Relaxed point defects in ZrCr4N5 (P63/mmc)

Each is one defect in a periodic cell, named by the atoms that it adds and removes. Nearby atoms may have rearranged, and its site needn't be the most stable one. Unless it was free, the lattice is the bulk crystal's, which may come from another functional.

One interstitial H atom (Cr32HN40Zr8, net moment 1 μB), relaxed in r2SCAN with the lattice free:
81
Lattice="3.0324 5.2522 0 3.0324 -5.2522 0 0 0 -24.0331" pbc="T T T"
Cr 3.033 -3.503 -22.91
Cr 1.516 -0.876 -22.91
Cr 4.55 -0.876 -22.91
Cr 3.033 1.75 -22.908
N 3.033 -1.752 -21.77
N 1.516 0.874 -21.768
N 4.55 0.874 -21.768
N 3.033 3.502 -21.768
Cr 1.523 -2.624 -20.629
Cr 4.544 -2.624 -20.629
Cr 0.001 -0.001 -20.627
Cr 3.033 -0.007 -20.629
N 3.033 -3.489 -19.486
N 1.529 -0.883 -19.486
N 4.538 -0.883 -19.486
N 3.033 1.75 -19.478
Zr 3.033 -1.752 -18.034
H 0.001 -0.001 -18.034
Zr 1.537 0.886 -18.034
Zr 4.53 0.886 -18.034
Zr 3.033 3.478 -18.034
N 3.033 -3.489 -16.583
N 1.529 -0.883 -16.583
N 4.538 -0.883 -16.583
N 3.033 1.75 -16.59
Cr 1.523 -2.624 -15.44
Cr 4.544 -2.624 -15.44
Cr 0.001 -0.001 -15.442
Cr 3.033 -0.007 -15.44
N 3.033 -1.752 -14.299
N 1.516 0.874 -14.301
N 4.55 0.874 -14.301
N 3.033 3.502 -14.301
Cr 3.033 -3.503 -13.159
Cr 1.516 -0.876 -13.159
Cr 4.55 -0.876 -13.159
Cr 3.033 1.75 -13.161
N 1.517 -2.627 -12.015
N 0.001 -0.001 -12.015
N 3.033 -0.001 -12.015
N 1.517 2.625 -12.015
Cr 3.033 -1.752 -10.873
Cr 1.517 0.874 -10.873
Cr 4.549 0.874 -10.873
Cr 3.033 3.5 -10.873
N 3.033 -3.502 -9.729
N 1.517 -0.876 -9.729
N 4.549 -0.876 -9.729
N 3.033 1.75 -9.729
Cr 1.517 -2.627 -8.585
Cr 0.001 -0.001 -8.585
Cr 3.033 -0.001 -8.585
Cr 1.517 2.625 -8.585
N 3.033 -1.752 -7.45
N 1.517 0.874 -7.45
N 4.549 0.874 -7.45
N 3.033 3.501 -7.45
Zr 3.033 -3.503 -6.018
Zr 1.517 -0.876 -6.018
Zr 4.549 -0.876 -6.018
Zr 3.033 1.75 -6.018
N 3.033 -1.752 -4.586
N 1.517 0.874 -4.586
N 4.549 0.874 -4.586
N 3.033 3.501 -4.586
Cr 1.517 -2.627 -3.45
Cr 0.001 -0.001 -3.45
Cr 3.033 -0.001 -3.45
Cr 1.517 2.625 -3.45
N 3.033 -3.502 -2.307
N 1.517 -0.876 -2.307
N 4.549 -0.876 -2.307
N 3.033 1.75 -2.307
Cr 3.033 -1.752 -1.162
Cr 1.517 0.874 -1.163
Cr 4.549 0.874 -1.163
Cr 3.033 3.5 -1.163
N 1.517 -2.627 -0.021
N 0.001 -0.001 -0.021
N 3.033 -0.001 -0.021
N 1.517 2.625 -0.021
